Relaxed structures: YScO3/PbZr0.25Ti0.75O3 on BiScO3(001)

Each layer is strained to the substrate's lattice, and an alloy is one ordered cell. In a superlattice, the layers' middles were held while the interfaces relaxed.

Bulk YScO3, strained in its (001) plane, started from a⁻a⁻c⁺ tilts (YScO3), relaxed in r2SCAN:
{"group": "Pnma", "cell": {"a": 5.697, "b": 7.748, "c": 5.697}, "sites": [["O", "4c", 0.0589, 0.25, 0.1275], ["O", "8d", 0.1882, 0.0629, 0.6897], ["Sc", "4a", 0, 0, 0], ["Y", "4c", 0.0549, 0.75, 0.4918]]}

Bulk YScO3, strained in its (001) plane, started from a⁻a⁻c⁻ tilts (YScO3), relaxed in r2SCAN:
{"group": "C2/c", "cell": {"a": 9.649, "b": 5.697, "c": 5.697, "beta": 125.97}, "sites": [["O", "4e", 0, 0.1457, 0.25], ["O", "8f", 0.2036, 0.4309, 0.1354], ["Sc", "4d", 0.25, 0.25, 0.5], ["Y", "4e", 0, 0.2377, 0.75]]}

Bulk PbZr0.25Ti0.75O3, strained in its (001) plane, started from a⁻a⁻c⁻ tilts (PbZr0.25Ti0.75O3), relaxed in r2SCAN:
{"group": "P-1", "cell": {"a": 5.697, "b": 5.697, "c": 7.897, "alpha": 90.0, "beta": 90.16, "gamma": 90.0}, "sites": [["O", "2i", 0.0453, 0, 0.2606], ["O", "2i", 0.25, 0.2504, 0.524], ["O", "2i", 0.25, 0.7496, 0.524], ["O", "2i", 0.2586, 0.258, 0.9733], ["O", "2i", 0.2588, 0.7422, 0.9732], ["O", "2i", 0.458, 0.5001, 0.2538], ["Pb", "2i", 0.0122, 0.5001, 0.7424], ["Pb", "2i", 0.4941, 0.0002, 0.743], ["Ti", "1b", 0, 0, 0.5], ["Ti", "1e", 0.5, 0.5, 0], ["Ti", "1h", 0.5, 0.5, 0.5], ["Zr", "1a", 0, 0, 0]]}

A superlattice of the two layers (72 O, 11 Pb, 13 Sc, 8 Ti, 13 Y and 3 Zr atoms), relaxed in r2SCAN:
120
Lattice="5.697 0 0 0 5.697 0 -0.0601 0.0001 46.8976" pbc="T T T"
O 3.861 0.997 0.128
O 4.71 3.838 0.128
O 0.203 5.554 2.027
Pb 2.849 0.253 2.107
O 2.635 2.687 2.058
Pb 5.678 3.048 2.101
O 4.254 1.303 3.829
O 4.283 4.152 3.81
Ti 5.687 0.137 3.962
Ti 2.842 3.004 3.966
O 1.397 1.325 4.145
O 1.425 4.176 4.131
O 5.451 5.551 5.842
Pb 2.815 0.237 5.902
O 3.068 2.731 5.917
Pb 0.018 3.031 5.891
O 1.452 1.47 7.686
O 1.452 4.228 7.685
Zr 5.675 0 7.897
Ti 2.827 2.849 7.897
O 4.201 1.47 8.109
O 4.201 4.228 8.109
Pb 2.855 0 9.927
O 2.581 2.849 9.901
Pb 5.6 2.849 9.931
O 0.231 0 9.955
O 4.24 1.426 11.656
O 4.24 4.271 11.656
Ti 5.664 0 11.846
Ti 2.816 2.849 11.846
O 1.391 1.426 12.035
O 1.391 4.271 12.035
O 5.4 0 13.737
Pb 2.777 0 13.765
Pb 0.031 2.849 13.76
O 3.05 2.848 13.79
O 1.441 1.426 15.594
O 1.41 4.18 15.584
Zr 5.642 0.043 15.815
Ti 2.815 2.9 15.771
O 4.147 1.419 15.976
O 4.216 4.161 15.972
Pb 2.755 0.28 17.794
O 2.543 2.756 17.816
Pb 5.641 3.039 17.761
O 0.217 5.539 17.877
O 4.126 1.243 19.52
O 4.379 4.104 19.526
Ti 5.567 0.152 19.816
Ti 2.881 3.071 19.761
O 1.273 1.399 20.054
O 1.673 4.422 20.133
O 3.224 2.605 21.58
O 5.056 5.637 21.636
Y 2.75 0.361 21.672
Pb 0.05 2.986 21.704
O 1.246 1.63 23.196
O 1.89 4.697 23.221
Sc 2.838 2.872 23.661
Sc 0.048 5.652 23.661
O 4.036 1.158 24.092
O 4.585 3.981 24.19
Y 2.904 5.411 25.501
O 0.717 0.318 25.594
Y 5.593 2.509 25.618
O 2.084 3.194 25.574
O 3.919 1.093 26.98
O 4.581 3.914 27.057
Sc 2.801 2.86 27.518
Sc -0.032 5.685 27.523
O 1.04 1.771 28.004
O 1.707 4.603 28.047
Y 2.744 0.31 29.471
O 3.521 2.505 29.459
Y -0.005 3.162 29.452
O 4.913 5.367 29.461
O 1.021 1.777 30.915
O 1.707 4.625 30.915
Sc 5.637 0 31.402
Sc 2.788 2.849 31.402
O 3.869 1.072 31.889
O 4.556 3.921 31.889
O 0.666 0.335 33.339
Y 5.59 2.536 33.339
O 2.062 3.184 33.339
Y 2.835 5.384 33.339
O 3.869 1.072 34.789
O 4.556 3.921 34.789
Sc 5.637 0 35.276
Sc 2.788 2.849 35.276
O 1.021 1.777 35.763
O 1.707 4.625 35.763
Y 2.742 0.313 37.213
O 3.515 2.513 37.213
Y -0.014 3.161 37.213
O 4.911 5.362 37.213
O 1.018 1.782 38.653
O 1.705 4.628 38.65
Sc 5.635 0.005 39.128
Sc 2.788 2.853 39.131
O 3.868 1.075 39.612
O 4.554 3.927 39.618
O 0.677 0.349 41.046
Y 5.592 2.541 41.051
O 2.057 3.194 41.051
Y 2.835 5.391 41.058
O 3.882 1.085 42.492
O 4.574 3.925 42.508
Sc -0.043 0.007 42.954
Sc 2.789 2.863 42.973
O 1.72 4.644 43.443
O 1.036 1.776 43.468
Y 2.726 0.355 44.912
O 3.488 2.552 44.885
Y -0.018 3.172 44.908
O 4.937 5.402 44.882
O 1.108 1.641 46.322
O 1.597 4.514 46.308
Zr 5.591 0.044 46.847
Sc 2.843 2.909 46.838
